Relaxed structures from a DFT study of atomic I adsorbed on Ni/Si-terminated NiSi(111) precovered with 2.6 Si per nm²

They can include metastable forms and reference structures, such as a clean host or a free molecule. Learned potentials proposed many of the starting structures, and made any amorphous part.

A slab (INi42Si51), relaxed in rev-vdW-DF2 with the first 51 atoms held:
94
Lattice="12.2077 0 0 -3.6401 9.4845 0 0 0 25" pbc="T T F"
Si 10.925 0.632 6
Si 5.643 3.794 6
Si 0.36 6.955 6
Ni 10.224 2.833 6.214
Ni 4.942 5.995 6.214
Ni -0.341 9.156 6.214
Si 5.426 0.475 6.349
Si 0.144 3.637 6.349
Si 7.069 6.798 6.349
Si 1.746 1.488 6.425
Si 8.671 4.65 6.425
Si 3.389 7.811 6.425
Ni 3.874 2.291 6.56
Ni -1.409 5.453 6.56
Ni 5.516 8.614 6.56
Si 8.455 1.331 6.774
Si 3.172 4.492 6.774
Si -2.11 7.654 6.774
Ni 6.365 2.25 7.511
Ni 1.083 5.412 7.511
Ni 8.008 8.573 7.511
Ni -0.119 1.743 7.78
Ni 6.806 4.905 7.78
Ni 1.523 8.066 7.78
Si 9.998 2.662 8.517
Si 4.716 5.824 8.517
Si -0.567 8.985 8.517
Ni 2.372 1.702 8.731
Ni 9.297 4.863 8.731
Ni 4.015 8.025 8.731
Si 6.102 0.357 8.942
Si 4.499 2.505 8.866
Si 0.82 3.518 8.942
Si -0.783 5.667 8.866
Si 7.745 6.68 8.942
Si 6.142 8.828 8.866
Ni 8.229 1.16 9.077
Ni 2.947 4.321 9.077
Ni -2.336 7.483 9.077
Si 0.603 0.2 9.291
Si 7.528 3.361 9.291
Si 2.246 6.522 9.291
Ni 10.721 1.119 10.028
Ni 5.438 4.28 10.028
Ni 0.156 7.441 10.028
Ni 4.236 0.612 10.296
Ni -1.046 3.773 10.296
Ni 5.879 6.934 10.296
Si 2.147 1.531 11.033
Si 9.072 4.692 11.033
Si 3.789 7.854 11.033
Ni 6.732 0.568 11.229
Ni 1.454 3.731 11.237
Ni 8.389 6.882 11.204
Si 8.856 1.333 11.406
Si 5.191 2.386 11.443
Si 3.588 4.518 11.435
Si -1.692 7.682 11.437
Si 6.827 8.698 11.442
Si -0.113 5.539 11.465
Ni 0.384 0.016 11.604
Ni 7.313 3.201 11.631
Ni 2.021 6.343 11.608
Si -0.292 2.229 11.788
Si 6.602 5.399 11.79
Si 1.327 8.554 11.797
Ni 9.813 3.104 12.465
Ni 4.497 6.317 12.561
Ni -0.784 9.48 12.562
Ni 3.333 2.557 12.812
Ni 4.963 8.889 12.818
Ni -1.964 5.725 12.872
Si 8.167 6.684 13.487
Si 6.553 0.334 13.553
Si 1.259 3.499 13.566
Ni 5.741 2.47 13.729
Ni 0.428 5.617 13.74
Ni 7.353 8.802 13.725
Si 9.599 1.212 14.006
Ni -0.433 1.807 13.989
Si 7.912 2.941 14.02
Si 4.328 4.348 14.023
Ni 6.512 4.977 13.993
Si 2.592 6.07 13.993
Si -0.97 7.519 14.042
Ni 1.207 8.137 13.995
Si -2.691 9.24 14.001
Si 4.205 0.867 14.339
Si -1.15 3.99 14.315
Si 5.839 7.188 14.353
Si 2.032 1.679 14.889
Si 8.933 4.903 14.915
Si 3.661 7.994 14.891
I 8.893 6.07 17.137

A slab (INi42Si51), relaxed in rev-vdW-DF2 with the first 51 atoms held:
94
Lattice="12.2077 0 0 -3.6401 9.4845 0 0 0 25" pbc="T T F"
Si 10.925 0.632 6
Si 5.643 3.794 6
Si 0.36 6.955 6
Ni 10.224 2.833 6.214
Ni 4.942 5.995 6.214
Ni -0.341 9.156 6.214
Si 5.426 0.475 6.349
Si 0.144 3.637 6.349
Si 7.069 6.798 6.349
Si 1.746 1.488 6.425
Si 8.671 4.65 6.425
Si 3.389 7.811 6.425
Ni 3.874 2.291 6.56
Ni -1.409 5.453 6.56
Ni 5.516 8.614 6.56
Si 8.455 1.331 6.774
Si 3.172 4.492 6.774
Si -2.11 7.654 6.774
Ni 6.365 2.25 7.511
Ni 1.083 5.412 7.511
Ni 8.008 8.573 7.511
Ni -0.119 1.743 7.78
Ni 6.806 4.905 7.78
Ni 1.523 8.066 7.78
Si 9.998 2.662 8.517
Si 4.716 5.824 8.517
Si -0.567 8.985 8.517
Ni 2.372 1.702 8.731
Ni 9.297 4.863 8.731
Ni 4.015 8.025 8.731
Si 6.102 0.357 8.942
Si 4.499 2.505 8.866
Si 0.82 3.518 8.942
Si -0.783 5.667 8.866
Si 7.745 6.68 8.942
Si 6.142 8.828 8.866
Ni 8.229 1.16 9.077
Ni 2.947 4.321 9.077
Ni -2.336 7.483 9.077
Si 0.603 0.2 9.291
Si 7.528 3.361 9.291
Si 2.246 6.522 9.291
Ni 10.721 1.119 10.028
Ni 5.438 4.28 10.028
Ni 0.156 7.441 10.028
Ni 4.236 0.612 10.296
Ni -1.046 3.773 10.296
Ni 5.879 6.934 10.296
Si 2.147 1.531 11.033
Si 9.072 4.692 11.033
Si 3.789 7.854 11.033
Ni 6.736 0.56 11.238
Ni 1.46 3.731 11.209
Ni 8.386 6.889 11.223
Si 8.874 1.356 11.433
Si 5.195 2.381 11.431
Si 3.598 4.516 11.424
Si -0.088 5.545 11.417
Si -1.692 7.691 11.408
Si 6.842 8.709 11.432
Ni 0.4 0.021 11.619
Ni 7.313 3.18 11.617
Ni 2.04 6.329 11.583
Si -0.306 2.234 11.79
Si 6.614 5.393 11.794
Si 1.322 8.538 11.823
Ni 9.786 3.154 12.561
Ni 4.503 6.318 12.553
Ni -0.768 9.474 12.603
Ni 3.333 2.572 12.78
Ni -1.953 5.705 12.787
Ni 4.985 8.876 12.793
Si 6.548 0.336 13.545
Si 1.279 3.497 13.524
Si 8.209 6.653 13.544
Ni 5.723 2.47 13.736
Ni 0.447 5.621 13.692
Ni 7.377 8.784 13.716
Si -1 7.485 13.936
Si 9.602 1.177 14.016
Ni -0.434 1.807 13.99
Si 7.887 2.901 14.004
Si 4.313 4.358 14.016
Ni 6.497 4.968 13.991
Si 2.599 6.091 13.989
Si -2.682 9.27 14.024
Ni 1.159 8.185 14.052
Si -1.069 4.022 14.34
Si 5.86 7.177 14.328
Si 4.171 0.96 14.381
Si 8.961 4.824 14.876
Si 3.693 7.998 14.864
Si 1.981 1.75 14.957
I 0.87 8.905 16.649

A slab (INi42Si51), relaxed in rev-vdW-DF2 with the first 51 atoms held:
94
Lattice="12.2077 0 0 -3.6401 9.4845 0 0 0 25" pbc="T T F"
Si 10.925 0.632 6
Si 5.643 3.794 6
Si 0.36 6.955 6
Ni 10.224 2.833 6.214
Ni 4.942 5.995 6.214
Ni -0.341 9.156 6.214
Si 5.426 0.475 6.349
Si 0.144 3.637 6.349
Si 7.069 6.798 6.349
Si 1.746 1.488 6.425
Si 8.671 4.65 6.425
Si 3.389 7.811 6.425
Ni 3.874 2.291 6.56
Ni -1.409 5.453 6.56
Ni 5.516 8.614 6.56
Si 8.455 1.331 6.774
Si 3.172 4.492 6.774
Si -2.11 7.654 6.774
Ni 6.365 2.25 7.511
Ni 1.083 5.412 7.511
Ni 8.008 8.573 7.511
Ni -0.119 1.743 7.78
Ni 6.806 4.905 7.78
Ni 1.523 8.066 7.78
Si 9.998 2.662 8.517
Si 4.716 5.824 8.517
Si -0.567 8.985 8.517
Ni 2.372 1.702 8.731
Ni 9.297 4.863 8.731
Ni 4.015 8.025 8.731
Si 6.102 0.357 8.942
Si 4.499 2.505 8.866
Si 0.82 3.518 8.942
Si -0.783 5.667 8.866
Si 7.745 6.68 8.942
Si 6.142 8.828 8.866
Ni 8.229 1.16 9.077
Ni 2.947 4.321 9.077
Ni -2.336 7.483 9.077
Si 0.603 0.2 9.291
Si 7.528 3.361 9.291
Si 2.246 6.522 9.291
Ni 10.721 1.119 10.028
Ni 5.438 4.28 10.028
Ni 0.156 7.441 10.028
Ni 4.236 0.612 10.296
Ni -1.046 3.773 10.296
Ni 5.879 6.934 10.296
Si 2.147 1.531 11.033
Si 9.072 4.692 11.033
Si 3.789 7.854 11.033
Ni 6.738 0.566 11.241
Ni 8.375 6.896 11.24
Ni 1.442 3.72 11.258
Si 8.855 1.369 11.367
Si 5.183 2.38 11.45
Si 3.584 4.508 11.427
Si -0.092 5.545 11.429
Si -1.693 7.675 11.413
Si 6.82 8.71 11.416
Ni 0.39 0.012 11.581
Ni 7.31 3.185 11.613
Ni 2.034 6.341 11.605
Si -0.31 2.22 11.835
Si 6.619 5.395 11.8
Si 1.342 8.551 11.798
Ni 4.508 6.304 12.533
Ni -0.766 9.466 12.519
Ni 9.789 3.135 12.56
Ni 3.313 2.562 12.816
Ni -1.964 5.742 12.78
Ni 4.965 8.89 12.83
Si 6.543 0.353 13.581
Si 1.285 3.535 13.606
Si 8.206 6.656 13.583
Ni 5.705 2.484 13.733
Ni 0.452 5.671 13.709
Ni 7.379 8.784 13.656
Si -2.663 9.29 13.944
Si 9.52 1.198 13.953
Si 7.859 2.995 13.984
Si 4.291 4.363 14.029
Ni 6.462 4.993 14.002
Si 2.614 6.135 13.991
Si -0.978 7.533 14.019
Ni 1.193 8.166 14.005
Ni -0.504 1.878 14.084
Si 4.164 0.882 14.329
Si -1.114 4.135 14.27
Si 5.821 7.197 14.323
Si 1.997 1.716 14.959
Si 8.939 4.888 14.991
Si 3.658 8.046 14.956
I 10.598 1.355 16.486
